Relaxed structures from a DFT study of the ligand transfer F* + AlCl(CH3)2 → Cl* + AlF(CH3)2, which hands Cl to a top Al atom (originally bonded to 3 O and 3 F) on fluorinated α-Al2O3(0001), with 15.3 F per nm²

They can include metastable forms and reference structures, such as a clean host or a free molecule. Learned potentials proposed many of the starting structures, and made any amorphous part.

A slab (43 Al, 2 C, 1 Cl, 42 F, 6 H and 42 O atoms), relaxed in r2SCAN+rVV10 with the first 28 atoms held:
136
Lattice="12.5758 0 0 -6.2879 10.891 0 0 0 22.5" pbc="T T F"
F 10.91 0.639 6
F 1.387 1.123 6
F 3.873 1.349 6
F 6.419 2.195 6
F 9.472 2.679 6
F -0.618 2.905 6
F 1.928 3.751 6
F 4.981 4.235 6
F 7.466 4.461 6
F -2.563 5.307 6
F 0.489 5.791 6
F 2.975 6.017 6
F 5.521 6.863 6
F -4.002 7.347 6
F -1.516 7.573 6
F 1.03 8.419 6
F 4.082 8.903 6
F 6.568 9.129 6
F -3.462 9.975 6
F -0.409 10.459 6
F 2.077 10.684 6
Al 5.391 1.038 6.824
Al 0.899 2.593 6.824
Al 8.984 4.149 6.824
Al 4.492 5.705 6.824
Al 0.001 7.261 6.824
Al -4.491 8.817 6.824
Al 3.594 10.373 6.824
Al 2.696 0.519 7.153
Al 10.78 2.075 7.153
Al 6.289 3.631 7.153
Al 1.797 5.186 7.152
Al -2.694 6.742 7.153
Al 5.391 8.298 7.152
Al 0.899 9.854 7.153
O 4.28 0.076 8.066
O 6.778 0.556 8.066
O 9.604 0.924 8.066
O -0.212 1.632 8.066
O 2.287 2.112 8.065
O 5.113 2.48 8.065
O 7.873 3.188 8.066
O 10.371 3.668 8.066
O 0.622 4.036 8.066
O 3.381 4.744 8.065
O 5.88 5.224 8.066
O 8.706 5.591 8.066
O -1.11 6.3 8.066
O 1.388 6.78 8.065
O 4.215 7.148 8.065
O 6.975 7.856 8.066
O -3.102 8.336 8.066
O -0.276 8.703 8.066
O 2.483 9.411 8.067
O 4.981 9.891 8.066
O -4.767 10.26 8.065
Al 0.002 0 8.881
Al 8.085 1.556 8.882
Al 3.594 3.111 8.879
Al -0.899 4.668 8.881
Al 7.187 6.224 8.884
Al 2.695 7.779 8.878
Al -1.796 9.335 8.882
Al 5.39 1.037 9.425
Al 0.898 2.593 9.425
Al 8.983 4.15 9.427
Al 4.493 5.704 9.423
Al 0 7.262 9.425
Al -4.489 8.816 9.425
Al 3.594 10.373 9.426
O 8.362 0.113 10.242
O 11.188 0.483 10.242
O 1.112 0.962 10.242
O 3.869 1.668 10.241
O 6.697 2.038 10.241
O 9.197 2.518 10.243
O -0.62 3.225 10.243
O 2.205 3.595 10.241
O 4.705 4.072 10.239
O 7.463 4.781 10.244
O -2.284 5.15 10.241
O 0.215 5.63 10.241
O 2.972 6.337 10.239
O 5.799 6.705 10.238
O 8.3 7.184 10.24
O -1.519 7.893 10.242
O 1.308 8.262 10.242
O 3.809 8.739 10.244
O 6.565 9.451 10.237
O -3.184 9.818 10.242
O -0.684 10.297 10.242
Al 2.694 0.518 11.164
Al 10.78 2.075 11.164
Al 6.288 3.631 11.159
Al 1.796 5.187 11.155
Al -2.694 6.742 11.165
Al 5.396 8.299 11.152
Al 0.899 9.855 11.164
Al 12.575 -0.001 11.478
Al 8.085 1.558 11.478
Al 3.593 3.111 11.474
Al -0.897 4.668 11.477
Al 7.19 6.225 11.485
Al 2.695 7.781 11.473
Al -1.796 9.336 11.478
F 7.057 0.402 12.311
F 9.599 1.244 12.312
F -0.486 1.467 12.312
F 2.564 1.96 12.311
F 5.108 2.797 12.307
F 7.596 3.028 12.309
F -1.925 3.513 12.312
F 0.621 4.356 12.31
F 3.115 4.59 12.3
F 6.142 5.072 12.305
F 8.705 5.907 12.309
F -1.38 6.137 12.31
F 1.672 6.624 12.312
F 4.215 7.446 12.31
F 6.705 7.708 12.289
F -2.824 8.18 12.31
F -0.28 9.022 12.311
F 2.214 9.248 12.31
F 5.253 9.732 12.306
F -4.774 10.577 12.31
F -2.282 10.805 12.31
H 4.577 3.777 14.694
H 3.707 8.686 14.812
H 2.295 7.614 14.86
H 2.893 4.239 15.006
Al 4.452 6.271 15.226
C 3.928 4.407 15.307
Cl 6.536 6.648 15.31
C 3.275 7.81 15.302
H 4.032 4.046 16.336
H 3.096 8.09 16.346

A slab (43 Al, 2 C, 1 Cl, 42 F, 6 H and 42 O atoms), relaxed in r2SCAN+rVV10 with the first 28 atoms held:
136
Lattice="12.5758 0 0 -6.2879 10.891 0 0 0 22.5" pbc="T T F"
F 10.91 0.639 6
F 1.387 1.123 6
F 3.873 1.349 6
F 6.419 2.195 6
F 9.472 2.679 6
F -0.618 2.905 6
F 1.928 3.751 6
F 4.981 4.235 6
F 7.466 4.461 6
F -2.563 5.307 6
F 0.489 5.791 6
F 2.975 6.017 6
F 5.521 6.863 6
F -4.002 7.347 6
F -1.516 7.573 6
F 1.03 8.419 6
F 4.082 8.903 6
F 6.568 9.129 6
F -3.462 9.975 6
F -0.409 10.459 6
F 2.077 10.684 6
Al 5.391 1.038 6.824
Al 0.899 2.593 6.824
Al 8.984 4.149 6.824
Al 4.492 5.705 6.824
Al 0.001 7.261 6.824
Al -4.491 8.817 6.824
Al 3.594 10.373 6.824
Al 2.695 0.52 7.152
Al 10.78 2.074 7.153
Al 6.289 3.63 7.153
Al 1.798 5.187 7.153
Al -2.694 6.742 7.152
Al 5.39 8.299 7.153
Al 0.899 9.854 7.153
O 4.279 0.077 8.066
O 6.778 0.556 8.066
O 9.605 0.924 8.066
O -0.211 1.633 8.065
O 2.287 2.113 8.065
O 5.114 2.48 8.066
O 7.873 3.187 8.066
O 10.371 3.668 8.065
O 0.622 4.037 8.066
O 3.382 4.744 8.066
O 5.88 5.224 8.065
O 8.707 5.591 8.065
O -1.11 6.3 8.067
O 1.388 6.78 8.066
O 4.215 7.147 8.066
O 6.975 7.856 8.065
O -3.102 8.336 8.066
O -0.278 8.703 8.068
O 2.483 9.411 8.066
O 4.982 9.892 8.066
O -4.767 10.259 8.067
Al 0.001 0.001 8.884
Al 8.086 1.555 8.881
Al 3.594 3.113 8.881
Al -0.897 4.666 8.88
Al 7.187 6.223 8.878
Al 2.696 7.78 8.882
Al -1.797 9.338 8.88
Al 5.391 1.038 9.426
Al 0.9 2.593 9.426
Al 8.983 4.146 9.424
Al 4.492 5.706 9.426
Al 0.001 7.261 9.426
Al -4.492 8.819 9.424
Al 3.596 10.372 9.426
O 8.363 0.113 10.241
O 11.19 0.482 10.242
O 1.113 0.962 10.239
O 3.872 1.669 10.241
O 6.698 2.038 10.242
O 9.198 2.517 10.243
O -0.621 3.225 10.242
O 2.206 3.595 10.242
O 4.706 4.073 10.242
O 7.463 4.78 10.239
O -2.285 5.148 10.239
O 0.214 5.63 10.243
O 2.972 6.336 10.242
O 5.8 6.706 10.241
O 8.301 7.186 10.239
O -1.522 7.891 10.249
O 1.308 8.262 10.241
O 3.808 8.74 10.242
O 6.565 9.447 10.241
O -3.181 9.814 10.243
O -0.683 10.296 10.24
Al -2.695 6.735 11.148
Al 2.696 0.521 11.162
Al 10.782 2.074 11.165
Al 6.289 3.629 11.164
Al 1.798 5.187 11.164
Al 5.392 8.3 11.167
Al 0.902 9.854 11.161
Al 8.087 1.556 11.478
Al 3.595 3.112 11.478
Al -0.896 4.667 11.476
Al 7.183 6.222 11.47
Al 2.698 7.78 11.478
Al -1.793 9.338 11.475
Al -6.285 10.89 11.483
F 7.055 0.4 12.309
F 9.601 1.243 12.311
F -0.482 1.471 12.31
F 2.566 1.957 12.309
F 5.11 2.798 12.31
F 7.601 3.025 12.31
F -1.926 3.515 12.311
F 0.617 4.356 12.312
F 3.108 4.581 12.311
F 6.161 5.068 12.311
F 8.706 5.908 12.294
F -1.389 6.137 12.31
F 1.666 6.626 12.311
F 4.213 7.463 12.31
F 6.709 7.689 12.31
F -2.831 8.18 12.332
F -0.279 9.016 12.303
F 2.211 9.248 12.31
F 5.259 9.734 12.309
F -4.763 10.574 12.294
F -2.278 10.803 12.311
H -0.857 8.164 14.82
H -1.525 9.805 14.785
H -3.114 5.545 14.874
H 7.745 5.976 14.879
Al -3.396 8.087 15.17
C 8.717 6.21 15.316
C -1.606 8.825 15.261
Cl -5.01 9.454 15.262
H -1.324 8.968 16.31
H 8.649 5.951 16.379

A slab (42 Al, 1 Cl, 41 F and 42 O atoms), relaxed in r2SCAN+rVV10 with the first 28 atoms held:
126
Lattice="12.5758 0 0 -6.2879 10.891 0 0 0 22.5" pbc="T T F"
F 10.91 0.639 6
F 1.387 1.123 6
F 3.873 1.349 6
F 6.419 2.195 6
F 9.472 2.679 6
F -0.618 2.905 6
F 1.928 3.751 6
F 4.981 4.235 6
F 7.466 4.461 6
F -2.563 5.307 6
F 0.489 5.791 6
F 2.975 6.017 6
F 5.521 6.863 6
F -4.002 7.347 6
F -1.516 7.573 6
F 1.03 8.419 6
F 4.082 8.903 6
F 6.568 9.129 6
F -3.462 9.975 6
F -0.409 10.459 6
F 2.077 10.684 6
Al 5.391 1.038 6.824
Al 0.899 2.593 6.824
Al 8.984 4.149 6.824
Al 4.492 5.705 6.824
Al 0.001 7.261 6.824
Al -4.491 8.817 6.824
Al 3.594 10.373 6.824
Al 6.292 3.628 7.148
Al 1.795 5.19 7.146
Al -2.694 6.738 7.145
Al 0.902 9.859 7.148
Al 2.671 0.511 7.161
Al 10.796 2.059 7.166
Al 5.395 8.324 7.16
O 9.577 0.933 8.041
O 2.309 2.137 8.04
O 6.981 7.821 8.043
O 4.272 0.081 8.083
O 6.767 0.559 8.07
O -0.2 1.642 8.088
O 5.111 2.478 8.077
O 7.866 3.191 8.069
O 10.372 3.666 8.073
O 0.63 4.053 8.07
O 3.379 4.755 8.072
O 5.876 5.21 8.065
O 8.714 5.581 8.064
O -1.103 6.3 8.07
O 1.395 6.782 8.075
O 4.217 7.147 8.071
O -3.095 8.317 8.054
O -0.273 8.703 8.068
O 2.47 9.416 8.06
O 4.977 9.902 8.081
O -4.768 10.249 8.09
Al 8.082 1.559 8.878
Al 3.59 3.121 8.856
Al -0.897 4.666 8.877
Al 7.195 6.199 8.865
Al 2.701 7.801 8.87
Al -1.799 9.32 8.861
Al -0.008 0.012 9.134
Al 5.389 1.042 9.428
Al 0.902 2.601 9.4
Al 8.992 4.139 9.429
Al 4.487 5.699 9.407
Al 0.012 7.264 9.429
Al -4.523 8.788 9.385
Al 3.606 10.413 9.404
O 8.347 0.121 10.235
O 11.127 0.507 10.219
O 1.181 1.038 10.202
O 9.194 2.518 10.248
O 4.709 4.071 10.24
O -2.28 5.153 10.243
O 5.803 6.673 10.221
O 8.305 7.165 10.232
O 3.815 8.766 10.219
O 6.582 9.391 10.207
O -3.184 9.752 10.211
O -0.696 10.303 10.249
O 3.842 1.67 10.289
O 6.685 2.043 10.254
O -0.602 3.233 10.255
O 2.211 3.617 10.26
O 7.47 4.774 10.25
O 0.227 5.642 10.266
O 3.006 6.359 10.275
O -1.505 7.89 10.252
O 1.316 8.271 10.255
Al 2.634 0.414 10.949
Al 5.451 8.297 10.971
Al 10.828 2.005 11.122
Al 6.298 3.631 11.166
Al 1.805 5.223 11.17
Al -2.691 6.744 11.156
Al 0.898 9.875 11.157
Al 3.598 3.146 11.442
Al 8.114 1.564 11.475
Al -0.906 4.658 11.471
Al 7.191 6.239 11.472
Al 2.733 7.831 11.474
Al -1.792 9.341 11.47
F -2.365 10.844 12.239
F 7.067 0.422 12.315
F 9.634 1.237 12.318
F 5.07 2.809 12.328
F 7.59 3.02 12.325
F -1.925 3.492 12.294
F 0.621 4.366 12.338
F 3.114 4.587 12.326
F 6.156 5.084 12.311
F 8.694 5.937 12.327
F -1.391 6.126 12.319
F 1.74 6.656 12.342
F 4.298 7.751 12.319
F 6.685 7.755 12.256
F -2.82 8.195 12.313
F -0.29 9.062 12.331
F 2.208 9.284 12.313
F -4.751 10.705 12.439
F -0.408 1.615 12.458
F 2.415 2.1 12.485
Al 1.043 1.247 13.233
Cl 1.047 1.38 15.278

A molecule (1 Al, 2 C, 1 F and 6 H atoms), relaxed in r2SCAN+rVV10:
10
pbc="F F F"
F 1.012 0.119 -2.025
Al 0.273 0.032 -0.545
C -0.557 1.665 0.088
H 0.182 2.467 0.178
H -1.307 2.023 -0.622
H -1.043 1.553 1.058
C 0.343 -1.69 0.341
H -0.164 -2.454 -0.255
H 1.376 -2.03 0.451
H -0.114 -1.685 1.331
